Relaxed point defects in Sn3O4 (P21/c)

Each is one defect in a periodic cell, named by the atoms that it adds and removes. Nearby atoms may have rearranged, and its site needn't be the most stable one. Unless it was free, the lattice is the bulk crystal's, which may come from another functional.

One interstitial As atom (AsO32Sn24, charge -3), loosely relaxed in r2SCAN+rVV10:
57
Lattice="0 -9.6865 0 7.6651 -4.8433 5.7166 -8.6182 -4.8433 5.745" pbc="T T T"
Sn -0.007 -9.692 0.02
O 0.763 -8.265 1.319
O 0.701 -3.434 1.276
O -0.912 -5.962 1.468
O -0.88 -10.645 1.618
O 1.691 -11.196 2.831
O 1.702 -6.341 2.84
O -1.896 -3.438 2.803
Sn -0.145 -12.117 2.892
Sn -0.153 -7.276 2.89
O -2.014 -8.147 2.98
Sn 2.379 -9.733 4.117
O 0.541 -8.719 4.207
Sn 2.419 -4.904 4.184
O 0.61 -3.82 4.236
Sn -3.151 -12.216 4.349
O -1.101 -6.099 4.268
O -1.157 -11.155 4.422
Sn 5.118 -12.07 4.566
Sn 5.047 -7.281 4.577
Sn -2.902 -7.274 4.797
As -3.837 -9.723 5.366
O -6.833 -10.64 5.603
Sn -0.472 -14.493 5.698
O -2.339 -13.554 5.748
O 1.402 -10.721 5.686
O 5.741 -8.914 5.69
O -6.765 -5.716 5.674
O 5.796 -13.625 5.784
Sn -0.444 -9.736 5.783
O 1.366 -5.837 5.77
O -1.515 -8.065 6.172
Sn -6.023 -12.048 6.831
Sn -6.043 -7.27 6.853
O 0.163 -13.068 7.011
Sn 2.104 -12.242 6.981
Sn 2.209 -7.316 7.038
O -1.383 -15.391 7.315
O 0.627 -8.658 7.304
Sn -3.3 -14.526 7.35
O -1.429 -10.623 7.392
Sn 4.915 -14.517 7.514
Sn 4.931 -9.804 7.451
Sn -3.43 -10.031 7.841
Sn -0.847 -7.445 8.299
O 1.036 -16.2 8.561
O -2.652 -13 8.608
Sn -0.77 -12.121 8.606
O 1.128 -11.317 8.605
O -2.786 -8.182 8.586
Sn 1.723 -14.446 9.442
Sn 1.699 -9.595 9.583
O -0.226 -8.764 9.823
O -0.122 -13.522 9.916
O -1.671 -16.008 10.006
O -1.69 -11.179 10.228
Sn -0.98 -14.605 11.4

One interstitial As atom (AsO32Sn24, charge -1), loosely relaxed in r2SCAN+rVV10:
57
Lattice="0 -9.6865 0 7.6651 -4.8433 5.7166 -8.6182 -4.8433 5.745" pbc="T T T"
O 0.683 -8.174 1.249
O 0.673 -3.296 1.28
O -0.865 -10.589 1.622
O -0.838 -5.738 1.6
O -1.989 -8.155 2.722
O 1.766 -6.422 2.83
O -2.067 -3.224 2.843
Sn -0.178 -12.043 2.908
O 1.719 -11.178 2.91
Sn -0.149 -7.234 2.859
Sn 2.438 -4.862 4.012
Sn -5.771 -9.604 4.067
Sn 2.418 -9.611 4.13
O 0.484 -8.712 4.139
Sn -5.795 -4.846 4.069
O 0.554 -3.888 4.096
Sn -3.065 -7.282 4.258
O -1.122 -6.301 4.402
O -1.091 -11.16 4.524
Sn -2.979 -12.111 4.595
Sn 5.166 -11.982 4.558
Sn 5.09 -6.998 4.917
O -2.287 -13.777 5.606
O 5.806 -13.642 5.641
O -2.338 -8.72 5.606
Sn -8.581 -9.624 5.747
Sn -0.437 -9.608 5.731
O 5.798 -8.802 5.698
O 1.507 -5.73 5.705
Sn -0.363 -4.824 5.68
Sn -8.579 -14.495 5.761
O 1.434 -10.519 5.785
O -6.67 -10.439 5.786
O -6.687 -5.688 5.779
Sn -3.212 -15.354 6.78
Sn -6.037 -12.145 6.785
O 0.264 -13.021 6.951
Sn 2.115 -12.067 6.961
O 0.28 -8.156 7.012
Sn -6.05 -7.267 6.959
Sn 2.179 -7.25 6.973
O -1.207 -15.443 7.31
Sn 4.876 -14.564 7.331
Sn -3.272 -9.526 7.317
O -1.359 -10.421 7.359
Sn 4.93 -9.665 7.424
As -3.302 -12.593 8.163
O -3.761 -14.339 8.417
O -2.608 -7.899 8.48
Sn -0.631 -16.915 8.619
Sn -0.775 -12.102 8.558
O 1.121 -11.228 8.623
O 1.249 -16.065 8.666
O -0.018 -13.553 9.859
O -0.005 -8.729 9.864
O -1.528 -16.005 10.24
O -1.586 -11.126 10.264

One interstitial As atom (AsO32Sn24, charge +1), loosely relaxed in r2SCAN+rVV10:
57
Lattice="0 -9.6865 0 7.6651 -4.8433 5.7166 -8.6182 -4.8433 5.745" pbc="T T T"
O 0.799 -8.231 1.337
O 0.768 -3.391 1.266
O -0.82 -10.653 1.568
O -0.879 -5.808 1.57
O -2.091 -3.253 2.742
O -2.1 -8.138 2.847
Sn -0.175 -2.433 2.841
O 1.698 -11.213 2.862
Sn -0.225 -7.247 2.881
O 1.667 -6.355 2.903
Sn -5.824 -9.661 4.016
Sn 2.308 -9.644 4.092
Sn 2.284 -4.801 4.142
Sn -3.052 -11.859 4.248
O 0.441 -8.664 4.206
O 0.394 -3.871 4.172
O -1.143 -11.073 4.359
O -1.25 -6.259 4.412
Sn -3.088 -7.262 4.5
Sn 5.048 -12.199 4.643
Sn 5.157 -7.148 4.645
O -2.477 -13.437 5.567
Sn -0.626 -14.521 5.733
O 5.913 -13.689 5.748
O -6.679 -10.604 5.731
O 1.369 -10.58 5.731
Sn -0.512 -9.681 5.731
O -2.412 -8.799 5.716
O 5.812 -8.825 5.681
O 1.274 -5.716 5.744
O -6.575 -5.649 5.672
Sn -8.478 -14.541 5.762
Sn -8.579 -9.697 5.75
As -4.219 -14.038 5.894
Sn 2.004 -12.221 6.84
Sn 2.047 -7.257 6.889
Sn -5.996 -7.232 6.899
O 0.069 -13.079 6.971
Sn -6.009 -12.058 6.999
O 0.175 -8.253 7.044
O -1.542 -15.496 7.318
O -1.44 -10.64 7.305
Sn 4.955 -14.568 7.383
Sn -3.317 -9.704 7.403
Sn 4.879 -9.718 7.35
Sn -3.305 -14.869 8.311
O 1.113 -16.04 8.564
O -2.675 -12.926 8.642
Sn -0.771 -12.132 8.583
O 1.134 -11.358 8.556
O -2.635 -8.195 8.633
Sn -0.758 -7.268 8.587
Sn 1.772 -9.567 9.333
O -0.058 -13.62 9.851
O -0.034 -8.679 9.879
O -1.672 -15.963 10.154
O -1.549 -11.148 10.204

One interstitial As atom (AsO32Sn24, charge +3), loosely relaxed in r2SCAN+rVV10:
57
Lattice="0 -9.6865 0 7.6651 -4.8433 5.7166 -8.6182 -4.8433 5.745" pbc="T T T"
O 0.701 -8.271 1.321
O 0.69 -3.402 1.332
O -0.919 -5.842 1.544
O -0.929 -10.644 1.553
Sn -0.267 -12.078 2.87
O 1.623 -11.215 2.928
O -2.169 -8.13 2.89
Sn -0.264 -7.269 2.875
O 1.658 -6.422 2.853
O -2.129 -3.308 2.911
Sn 2.313 -4.816 4.001
Sn -5.782 -9.631 4.101
Sn 2.326 -9.635 4.083
O 0.437 -8.664 4.222
O 0.447 -3.84 4.155
O -1.237 -6.24 4.388
Sn 5.081 -12.099 4.534
O -1.184 -11.107 4.451
Sn -3.03 -12.057 4.568
Sn -3.05 -7.257 4.582
Sn 5.153 -7.17 4.635
As -5.031 -4.843 5.574
Sn -8.584 -14.517 5.743
O 5.817 -13.617 5.725
O -6.738 -10.581 5.738
Sn -0.467 -9.691 5.742
Sn 7.657 -9.657 5.72
O 1.365 -5.707 5.668
Sn -0.524 -4.811 5.672
O -2.396 -13.616 5.817
O 1.426 -10.544 5.774
O 5.79 -8.761 5.775
O -2.307 -8.731 5.805
O -6.563 -5.738 5.889
Sn 2.064 -12.252 6.776
Sn -6.116 -12.113 6.905
Sn 2.239 -7.035 6.91
O 0.167 -13.118 7.013
O -1.401 -15.576 7.23
O 0.389 -8.378 7.231
Sn -6.032 -7.439 7.155
O -1.355 -10.628 7.348
Sn 4.861 -14.512 7.375
Sn -3.25 -9.71 7.439
Sn 4.881 -9.709 7.419
Sn -3.156 -14.549 7.603
O 1.224 -11.31 8.524
Sn -0.729 -16.888 8.63
O 1.171 -16 8.595
Sn -0.682 -12.125 8.603
O -2.58 -8.154 8.622
O -2.588 -12.94 8.671
Sn 1.617 -9.355 8.763
O 0.005 -13.551 9.911
O -0.006 -8.67 9.907
O -1.706 -15.869 10.104
O -1.532 -11.142 10.208

One interstitial As atom (AsO32Sn24, charge -2, atomic moments summing to 0.7 μB), loosely relaxed in r2SCAN+rVV10:
57
Lattice="0 -9.6865 0 7.6651 -4.8433 5.7166 -8.6182 -4.8433 5.745" pbc="T T T"
Sn 0.013 -9.716 0.055
O 0.791 -8.25 1.306
O 0.693 -3.405 1.304
O -0.911 -5.883 1.53
O -0.878 -10.643 1.655
O -2.017 -8.075 2.85
O 1.711 -6.333 2.846
O -1.957 -3.427 2.829
Sn -0.172 -12.125 2.927
O 1.69 -11.234 2.892
Sn -0.138 -7.275 2.869
Sn -5.844 -4.849 4.041
Sn 2.388 -9.732 4.12
O 0.532 -8.744 4.167
Sn 2.449 -4.878 4.155
O 0.599 -3.844 4.247
Sn -3.125 -12.314 4.441
O -1.013 -6.221 4.377
O -1.174 -11.192 4.46
Sn 5.05 -7.253 4.54
Sn 5.112 -12.116 4.593
Sn -2.961 -7.159 4.575
As -3.85 -9.613 4.892
O -6.826 -10.567 5.647
O 1.405 -10.656 5.741
Sn -0.461 -9.712 5.731
Sn 7.622 -9.705 5.717
O 5.728 -8.856 5.705
Sn -0.398 -4.862 5.746
O -2.251 -13.647 5.801
O 5.829 -13.641 5.782
O -6.734 -5.774 5.75
O 1.464 -5.801 5.798
O -1.969 -8.408 5.973
Sn -6.005 -12.018 6.844
Sn -6.024 -7.318 6.947
Sn 2.102 -12.188 7.008
Sn 2.167 -7.367 6.997
O 0.206 -13.116 7.08
O 0.379 -8.427 7.136
O -1.326 -15.531 7.322
O -1.457 -10.66 7.293
Sn -3.223 -14.599 7.395
Sn 4.886 -9.779 7.426
Sn 4.888 -14.534 7.512
Sn -3.394 -9.823 7.541
Sn -0.769 -7.401 8.532
O 1.13 -16.24 8.624
O -2.657 -12.987 8.589
Sn -0.794 -12.078 8.582
O 1.102 -11.259 8.616
O -2.683 -8.168 8.62
Sn 1.599 -14.455 9.475
O -0.194 -13.521 9.897
O -0.097 -8.788 9.902
O -1.656 -16.003 10.112
O -1.689 -11.145 10.206

One interstitial As atom (AsO32Sn24, atomic moments summing to 0.7 μB), loosely relaxed in r2SCAN+rVV10:
57
Lattice="0 -9.6865 0 7.6651 -4.8433 5.7166 -8.6182 -4.8433 5.745" pbc="T T T"
O 0.787 -8.223 1.342
O 0.751 -3.382 1.276
O -0.823 -10.658 1.561
O -0.905 -5.795 1.573
O -2.106 -3.234 2.743
O -2.075 -8.17 2.815
O 1.69 -11.207 2.865
Sn -0.235 -7.245 2.877
O 1.605 -6.314 2.922
Sn -0.186 -2.426 2.851
Sn -5.836 -9.664 4.026
Sn 2.304 -9.642 4.103
Sn 2.28 -4.799 4.14
O 0.439 -8.67 4.205
O 0.397 -3.861 4.178
Sn -3.054 -11.898 4.31
O -1.155 -11.068 4.364
O -1.269 -6.284 4.419
Sn -3.13 -7.301 4.456
Sn 5.062 -12.162 4.646
Sn 5.158 -7.14 4.623
O -2.402 -13.48 5.541
O 5.902 -13.697 5.725
O -6.702 -10.575 5.735
O 1.356 -10.58 5.74
Sn -0.521 -9.67 5.73
O -2.413 -8.791 5.723
O 5.808 -8.807 5.679
O -6.59 -5.673 5.662
Sn -0.61 -4.854 5.732
Sn -8.476 -14.526 5.767
As -4.091 -14.306 5.795
Sn -8.584 -9.691 5.758
O 1.286 -5.714 5.755
Sn 2.004 -12.214 6.858
Sn 2.05 -7.273 6.896
Sn -6.007 -7.236 6.898
O 0.083 -13.082 6.977
Sn -5.983 -12.036 7.029
O 0.157 -8.231 7.032
O -1.438 -10.632 7.307
Sn 4.868 -9.698 7.348
O -1.502 -15.468 7.354
Sn 4.952 -14.581 7.361
Sn -3.316 -9.676 7.423
Sn -3.318 -14.852 8.263
Sn -0.751 -16.94 8.603
O 1.123 -16.052 8.57
O -2.675 -12.914 8.626
Sn -0.766 -12.125 8.579
O 1.136 -11.344 8.567
O -2.627 -8.154 8.636
Sn 1.783 -9.533 9.327
O -0.071 -13.607 9.85
O -0.042 -8.676 9.883
O -1.656 -15.968 10.184
O -1.551 -11.137 10.199

One interstitial As atom (AsO32Sn24, charge +2, atomic moments summing to 0.7 μB), loosely relaxed in r2SCAN+rVV10:
57
Lattice="0 -9.6865 0 7.6651 -4.8433 5.7166 -8.6182 -4.8433 5.745" pbc="T T T"
O 0.766 -8.237 1.336
O 0.718 -3.38 1.265
O -0.909 -5.819 1.528
O -0.874 -10.647 1.586
O 1.676 -11.202 2.838
O -2.099 -3.269 2.775
O -2.122 -8.098 2.852
Sn -0.225 -7.232 2.864
O 1.667 -6.358 2.872
Sn -0.195 -2.426 2.857
Sn -5.839 -9.651 4.034
Sn 2.303 -9.627 4.05
Sn 2.309 -4.818 4.098
O 0.429 -8.67 4.18
O 0.428 -3.867 4.171
Sn -3.057 -11.91 4.313
O -1.16 -11.098 4.392
O -1.206 -6.251 4.421
Sn -3.033 -7.243 4.532
Sn 4.967 -12.287 4.579
Sn 5.142 -7.101 4.659
O -2.482 -13.562 5.574
Sn -0.551 -14.521 5.738
O -6.755 -10.61 5.698
O 1.384 -10.57 5.697
Sn -0.492 -9.679 5.723
O -2.388 -8.778 5.72
O 5.771 -8.806 5.67
O -6.639 -5.683 5.659
O 1.342 -5.713 5.74
Sn -8.529 -14.533 5.793
O 5.854 -13.67 5.763
As -4.082 -14.403 5.869
Sn 2.02 -12.181 6.829
Sn -6.026 -12.078 6.947
Sn -6.042 -7.264 6.896
Sn 2.085 -7.255 6.903
O 0.089 -13.047 6.974
O 0.224 -8.274 7.051
O -1.457 -15.496 7.318
O -1.431 -10.623 7.298
Sn 4.909 -14.549 7.428
Sn -3.318 -9.707 7.38
Sn 4.86 -9.707 7.356
Sn -3.124 -14.841 8.434
O 1.156 -11.291 8.547
O 1.141 -16.047 8.574
Sn -0.747 -12.081 8.589
O -2.626 -8.179 8.603
Sn -0.726 -7.287 8.569
O -2.652 -12.879 8.656
Sn 1.747 -9.579 9.482
O -0.071 -13.588 9.841
O -0.054 -8.637 9.928
O -1.784 -15.845 10.014
O -1.565 -11.107 10.205
Sn -0.949 -14.51 11.455
